Relaxed point defects in Ho3Cu2Si4 (P-62m)

Each is one defect in a periodic cell, named by the atoms that it adds and removes. Nearby atoms may have rearranged, and its site needn't be the most stable one. Unless it was free, the lattice is the bulk crystal's, which may come from another functional.

One Ho vacancy (Cu12Ho17Si24), relaxed in r2SCAN:
53
Lattice="3.4442 -5.9656 8.032 -6.8885 0 8.032 -3.4442 -5.9656 -8.032" pbc="T T T"
Si -3.432 -5.966 -6.01
Ho -2.31 -7.925 -4.027
Ho -5.715 -5.966 -3.987
Ho -2.31 -4.006 -4.027
Si -1.165 -9.906 -2.009
Si -4.604 -7.999 -2.009
Si -7.98 -5.966 -1.995
Si -3.464 -5.966 -1.964
Si -1.12 -5.966 -2.02
Si -4.604 -3.932 -2.009
Si -1.165 -2.026 -2.009
Ho -2.321 -7.941 -0.001
Ho -2.321 -3.991 -0.001
Cu -3.437 -9.944 2.034
Si -1.168 -9.909 2.004
Cu -6.881 -7.96 2.04
Si -4.601 -8 2.017
Cu -0.009 -7.95 1.993
Si -7.974 -5.966 1.99
Si -3.464 -5.966 1.956
Si -1.121 -5.966 2.026
Cu -6.881 -3.971 2.04
Cu -0.009 -3.981 1.993
Si -4.601 -3.931 2.017
Cu -3.437 -1.987 2.034
Si -1.168 -2.022 2.004
Ho -5.749 -9.96 4.017
Ho -2.303 -7.935 4.028
Ho -5.706 -5.966 3.992
Ho 1.176 -5.966 4.011
Ho -2.303 -3.996 4.028
Ho -5.749 -1.972 4.017
Cu -3.439 -9.938 6.005
Si -4.622 -7.99 6.043
Cu 0.009 -7.955 5.994
Cu -6.897 -7.946 6.024
Si -3.441 -5.966 6.024
Si -1.096 -5.966 6.032
Cu -6.897 -3.985 6.024
Cu 0.009 -3.976 5.994
Si -4.622 -3.941 6.043
Cu -3.439 -1.994 6.005
Ho -5.759 -9.969 8.028
Ho -2.294 -7.921 8.037
Ho -5.723 -5.966 8.034
Ho 1.18 -5.966 8.03
Ho -2.294 -4.01 8.037
Ho -5.759 -1.962 8.028
Si -4.621 -7.993 10.028
Si -3.441 -5.966 10.038
Si -1.096 -5.966 10.038
Si -4.621 -3.938 10.028
Si -3.433 -5.966 14.045

One Cu vacancy (Cu11Ho18Si24), relaxed in r2SCAN:
53
Lattice="3.4442 -5.9656 8.032 -6.8885 0 8.032 -3.4442 -5.9656 -8.032" pbc="T T T"
Si -3.46 -5.974 -6.021
Ho -2.312 -7.931 -4.018
Ho -5.7 -5.953 -4.024
Ho -2.304 -4 -4.032
Si -1.168 -9.897 -2.006
Si -4.617 -7.993 -2.012
Si -7.991 -5.968 -2.012
Si -3.442 -5.965 -2.005
Si -1.099 -5.971 -2.006
Si -4.611 -3.93 -2.001
Si -1.179 -2.029 -2.001
Ho -2.316 -7.937 0.019
Ho -5.716 -5.962 0.005
Ho -2.31 -4.017 0.014
Cu -3.405 -9.924 2.01
Si -1.1 -9.858 2.01
Cu -6.888 -7.954 2.013
Si -4.614 -7.987 2.007
Si -7.997 -5.968 2.007
Si -1.099 -6.05 2.01
Si -3.443 -5.948 2.011
Cu -6.924 -3.953 2.01
Cu -0.003 -4.02 2.01
Si -4.645 -3.927 2.012
Si -1.165 -2.06 2.012
Cu -3.444 -1.989 2.008
Ho -5.752 -9.968 4.014
Ho -2.312 -7.936 4
Ho -5.712 -5.963 4.014
Ho 1.172 -5.961 4
Ho -2.305 -4.018 4.008
Ho -5.771 -1.96 4.008
Cu -3.443 -9.941 6.026
Cu -6.888 -7.954 6.014
Si -4.622 -7.994 6.026
Cu 0 -7.954 6.049
Si -3.445 -5.968 6.027
Si -1.098 -5.973 6.031
Cu -6.891 -3.976 6.026
Cu 0 -3.979 6.026
Si -4.613 -3.936 6.02
Cu -3.444 -1.989 6.014
Ho -2.324 -7.922 8.046
Ho 1.19 -5.958 8.046
Ho -2.305 -4 8.037
Ho -5.756 -1.969 8.037
Ho -5.745 -9.969 8.051
Ho -5.715 -5.957 8.051
Si -4.69 -7.954 10.042
Si -3.429 -5.975 10.043
Si -1.078 -5.945 10.044
Si -4.61 -3.942 10.039
Si -3.446 -5.964 14.059

One Si vacancy (Cu12Ho18Si23), relaxed in r2SCAN:
53
Lattice="3.4442 -5.9656 8.032 -6.8885 0 8.032 -3.4442 -5.9656 -8.032" pbc="T T T"
Ho -2.319 -7.914 -4.063
Ho -5.694 -5.966 -4.063
Ho -2.319 -4.017 -4.063
Si -1.171 -9.903 -2.034
Si -4.615 -7.994 -1.983
Si -7.99 -5.966 -2.034
Si -3.444 -5.966 -2.042
Si -1.103 -5.966 -1.983
Si -4.615 -3.938 -1.983
Si -1.171 -2.029 -2.034
Ho -2.302 -7.943 0.013
Ho -5.728 -5.966 0.013
Ho -2.302 -3.988 0.013
Si -1.143 -9.952 2.003
Cu -3.438 -9.936 2.007
Si -4.621 -8.003 2.02
Cu -0.008 -7.956 2.007
Cu -6.886 -7.946 2.007
Si -8.047 -5.966 2.003
Si -3.444 -5.966 1.997
Si -1.091 -5.966 2.02
Cu -6.886 -3.985 2.007
Cu -0.008 -3.975 2.007
Si -4.621 -3.928 2.02
Cu -3.438 -1.995 2.007
Si -1.143 -1.979 2.003
Ho -5.758 -9.973 4.028
Ho -2.298 -7.951 4
Ho -5.737 -5.966 4
Ho 1.183 -5.966 4.028
Ho -2.298 -3.98 4
Ho -5.758 -1.958 4.028
Cu -3.443 -9.947 6.023
Cu -6.893 -7.956 6.023
Si -4.616 -7.996 6.03
Cu 0.003 -7.957 6.023
Si -3.444 -5.966 5.997
Si -1.1 -5.966 6.03
Cu -6.893 -3.976 6.023
Cu 0.003 -3.974 6.023
Si -4.616 -3.936 6.03
Cu -3.443 -1.984 6.023
Ho -2.314 -7.922 8.031
Ho -5.704 -5.966 8.031
Ho -2.314 -4.009 8.031
Ho -5.76 -9.976 8.074
Ho 1.187 -5.966 8.074
Ho -5.76 -1.955 8.074
Si -4.616 -7.994 10.037
Si -3.444 -5.966 10.05
Si -1.101 -5.966 10.037
Si -4.616 -3.937 10.037
Si -3.444 -5.966 14.111
